Relaxed structures from a DFT study of interstitial O at the coincidence interface of Al3Sc(111) with O-terminated α-quartz SiO2(0001)

They can include metastable forms and reference structures, such as a clean host or a free molecule. Learned potentials proposed many of the starting structures, and made any amorphous part.

A slab (Al60O49Sc20Si20, net moment 1.6 μB), relaxed in r2SCAN with the first 24 atoms held:
149
Lattice="8.6688 5.0049 0 -8.6688 5.0049 0 0 0 38.53" pbc="T T F"
Si -1.861 3.516 15.063
Si -6.321 6.066 15.087
Si 2.376 6.011 15.206
Si -1.43 8.113 15.268
O 2.099 2.583 15.479
O -2.145 4.993 15.578
O 1.904 7.372 15.944
O 7.324 4.431 16.205
O -1.459 2.54 16.318
O -6.461 5.19 16.513
O -0.917 7.055 16.489
O 2.559 5.065 16.567
Al 2.22 3.282 17.142
Al -2.137 5.674 17.226
Al 2.312 8.431 17.369
Sc 6.624 5.895 17.591
Al -0.446 3.307 17.721
Sc 0.767 5.935 17.681
Al -0.732 8.459 17.805
Al 0.95 0.931 17.948
Al -3.807 3.241 17.94
Al 5.022 3.236 17.925
Al 3.835 5.717 17.895
Sc -4.898 5.806 17.953
O -3.623 6.889 6.497
O 5.617 6.518 6.591
O 0.317 4.586 6.686
O 1.13 9.076 6.745
O 3.018 3.186 7.556
O 6.414 5.556 7.611
O 1.835 8.018 7.742
Si -4.368 7.159 7.883
O 1.75 2.621 8.002
Si 0.681 3.916 8.086
Si 5.181 6.472 8.148
Si 0.675 9.012 8.295
O 3.821 5.802 8.624
O -4.993 5.88 8.665
O -0.737 8.431 8.749
O -0.547 3.216 8.886
O -3.349 7.869 8.941
O 1.307 5.03 9.093
O -3.137 2.674 9.155
O -7.521 5.139 9.349
Si 2.669 5.579 9.721
Si -2.021 8.302 9.71
Si -6.055 5.651 9.839
Si -1.784 3.175 9.89
O 2.306 6.99 10.435
O -2.106 4.621 10.539
O 6.357 4.721 10.454
O 2.458 1.96 10.775
O -5.456 4.482 10.801
O 3.226 4.533 10.848
O -1.649 7.22 10.864
O -1.45 2.136 11.103
Si 2.854 8.084 11.473
Si 6.971 5.642 11.628
Si -1.724 5.785 11.573
Si 2.835 3.217 11.694
O 8.356 4.977 12.121
O 4.175 7.497 12.188
O -0.291 5.449 12.253
O 1.541 3.553 12.599
O 1.723 8.306 12.618
O 4.067 2.843 12.693
O -2.841 5.86 12.759
O 5.95 5.702 12.911
Si 0.579 9.247 13.227
Si 0.431 4.46 13.298
Si 4.847 6.761 13.435
Si -3.779 6.827 13.635
O -0.648 3.489 14
O -7.425 5.407 14.133
O -0.359 8.246 14.097
O 3.714 5.998 14.336
O -3.177 2.853 14.414
O 1.112 5.4 14.446
O -4.817 5.903 14.5
O -2.872 7.712 14.687
Sc -2.069 4.223 19.995
Al 2.331 6.655 20.021
Sc 0.825 9.112 20.045
Al -0.651 1.691 20.106
Al 0.844 4.215 20.103
Al 6.562 4.192 20.079
Al -0.625 6.666 20.104
Al 2.266 1.635 20.181
Al -4.955 4.17 20.238
Al 5.187 6.65 20.173
Al -3.532 6.697 20.224
Sc 3.681 4.127 20.251
Al -2.07 2.508 22.464
Sc 0.82 2.505 22.487
Al 3.711 2.482 22.54
Al -6.419 4.991 22.503
Al -3.508 4.983 22.505
Al -0.635 5.006 22.46
Al 2.24 5.009 22.502
Al 5.153 5.01 22.528
Al 8.043 5.013 22.473
Sc -2.064 7.525 22.489
Al 0.812 7.499 22.474
Sc 3.693 7.483 22.51
Al -3.524 3.338 24.849
Al -2.073 5.848 24.85
Al 0.812 0.839 24.854
Al -0.63 3.341 24.85
Al 2.248 3.339 24.873
Al 5.152 3.338 24.863
Sc -4.972 5.835 24.874
Sc 0.811 5.843 24.853
Al 3.699 5.84 24.868
Sc 6.595 5.845 24.851
Al -0.623 8.347 24.852
Al 2.252 8.339 24.867
Al -0.634 1.687 27.226
Al -4.974 4.181 27.232
Sc -2.087 4.186 27.172
Sc 3.7 4.175 27.224
Al 6.594 4.188 27.221
Al -3.522 6.681 27.215
Al -0.622 6.667 27.244
Al 2.24 6.669 27.246
Al 5.144 6.681 27.215
Sc 0.809 9.184 27.218
Al 2.254 1.676 27.25
Al 0.801 4.173 27.252
Al -2.056 2.574 29.519
Sc 0.817 2.457 29.645
Al 3.701 2.545 29.591
Al -6.412 4.973 29.64
Al -3.487 5.009 29.574
Al 5.086 5.035 29.62
Al 8.009 5.041 29.591
Al 0.776 7.449 29.642
Sc -2.112 7.532 29.569
Sc 3.709 7.526 29.588
Al -0.63 5.002 29.69
Al 2.178 5.006 29.706
Al 3.578 5.788 31.93
Sc -4.858 5.901 31.884
Sc 6.524 6.109 31.856
Al -0.851 8.513 31.894
Al 2.409 3.369 31.96
Al 5.085 3.561 32.04
Al 2.377 8.337 31.989
Al 0.87 0.558 32.169
O 0.746 8.685 32.67

A slab (Al60O49Sc20Si20, net moment 1.6 μB), relaxed in r2SCAN with the first 24 atoms held:
149
Lattice="8.6688 5.0049 0 -8.6688 5.0049 0 0 0 38.53" pbc="T T F"
Si -1.861 3.516 15.063
Si -6.321 6.066 15.087
Si 2.376 6.011 15.206
Si -1.43 8.113 15.268
O 2.099 2.583 15.479
O -2.145 4.993 15.578
O 1.904 7.372 15.944
O 7.324 4.431 16.205
O -1.459 2.54 16.318
O -6.461 5.19 16.513
O -0.917 7.055 16.489
O 2.559 5.065 16.567
Al 2.22 3.282 17.142
Al -2.137 5.674 17.226
Al 2.312 8.431 17.369
Sc 6.624 5.895 17.591
Al -0.446 3.307 17.721
Sc 0.767 5.935 17.681
Al -0.732 8.459 17.805
Al 0.95 0.931 17.948
Al -3.807 3.241 17.94
Al 5.022 3.236 17.925
Al 3.835 5.717 17.895
Sc -4.898 5.806 17.953
O -3.622 6.887 6.499
O 5.614 6.521 6.591
O 0.318 4.586 6.686
O 1.131 9.074 6.747
O 3.016 3.183 7.554
O 6.411 5.556 7.608
O 1.833 8.015 7.744
Si -4.37 7.158 7.883
O 1.749 2.62 8.004
Si 0.68 3.915 8.087
Si 5.179 6.473 8.148
Si 0.674 9.011 8.296
O 3.819 5.801 8.624
O -4.994 5.879 8.666
O -0.74 8.432 8.748
O -0.55 3.215 8.884
O -3.351 7.869 8.941
O 1.306 5.028 9.094
O -3.138 2.672 9.156
O -7.522 5.137 9.35
Si 2.667 5.577 9.721
Si -2.022 8.302 9.71
Si -6.055 5.649 9.84
Si -1.786 3.174 9.89
O 2.304 6.989 10.436
O -2.107 4.619 10.539
O 6.356 4.719 10.456
O 2.458 1.957 10.777
O -5.456 4.48 10.801
O 3.226 4.531 10.847
O -1.648 7.219 10.861
O -1.45 2.135 11.103
Si 2.853 8.082 11.473
Si 6.971 5.641 11.628
Si -1.724 5.784 11.573
Si 2.835 3.216 11.694
O 8.356 4.976 12.12
O 4.175 7.495 12.188
O -0.291 5.448 12.253
O 1.542 3.552 12.6
O 1.724 8.306 12.618
O 4.067 2.843 12.694
O -2.841 5.861 12.759
O 5.951 5.702 12.912
Si 0.579 9.246 13.227
Si 0.431 4.46 13.298
Si 4.848 6.76 13.435
Si -3.778 6.828 13.635
O -0.647 3.489 14.001
O -7.425 5.407 14.133
O -0.359 8.246 14.097
O 3.715 5.997 14.337
O -3.177 2.854 14.413
O 1.112 5.4 14.445
O -4.817 5.903 14.5
O -2.872 7.713 14.687
Sc -2.069 4.223 19.994
Al 2.331 6.653 20.023
Sc 0.827 9.114 20.045
Al -0.652 1.69 20.105
Al 0.845 4.215 20.101
Al 6.564 4.191 20.078
Al -0.624 6.666 20.103
Al 2.267 1.635 20.181
Al -4.954 4.168 20.24
Al -3.531 6.698 20.223
Al 5.186 6.651 20.175
Sc 3.682 4.127 20.25
Al -2.069 2.508 22.463
Sc 0.82 2.507 22.482
Al 3.712 2.478 22.539
Al -6.418 4.988 22.507
Al -3.509 4.982 22.506
Al -0.634 5.007 22.455
Al 2.239 5.011 22.496
Al 5.154 5.01 22.528
Al 8.048 5.011 22.471
Sc -2.063 7.525 22.487
Al 0.815 7.503 22.475
Sc 3.693 7.484 22.519
Al 0.816 0.828 24.846
Al -0.628 3.342 24.843
Al -2.067 5.845 24.849
Sc 0.82 5.848 24.846
Sc 6.598 5.841 24.845
Al -0.609 8.347 24.848
Al -3.527 3.334 24.866
Al 2.249 3.335 24.86
Al 5.16 3.332 24.859
Sc -4.968 5.829 24.877
Al 3.703 5.847 24.879
Al 2.265 8.334 24.892
Al -0.636 1.682 27.212
Al 2.257 1.652 27.23
Sc 3.692 4.15 27.186
Sc -2.072 4.194 27.17
Al 0.814 4.205 27.239
Al 6.598 4.179 27.21
Al -3.527 6.653 27.216
Al -0.603 6.669 27.233
Al 5.124 6.692 27.233
Al -4.97 4.159 27.292
Al 2.273 6.686 27.306
Sc 0.81 9.178 27.25
Al -2.01 2.572 29.479
Al 5.116 4.938 29.497
Sc -2.075 7.49 29.529
Sc 0.845 2.495 29.565
Al 3.716 2.502 29.569
Al -3.479 5.001 29.637
Al -0.589 5.025 29.638
Al 7.986 5.065 29.587
Al -6.49 4.934 29.699
Al 2.224 5.021 29.662
Al 0.792 7.475 29.883
Sc 3.801 7.51 29.899
Al 5.095 3.415 31.843
Sc 6.127 6.18 31.819
Sc -5.04 5.882 31.913
O 4.322 6.895 31.938
Al -0.868 8.693 31.921
Al 0.651 0.933 32.006
Al 2.378 3.498 31.978
Al 2.727 6.126 32.226
Al 1.799 8.591 32.265
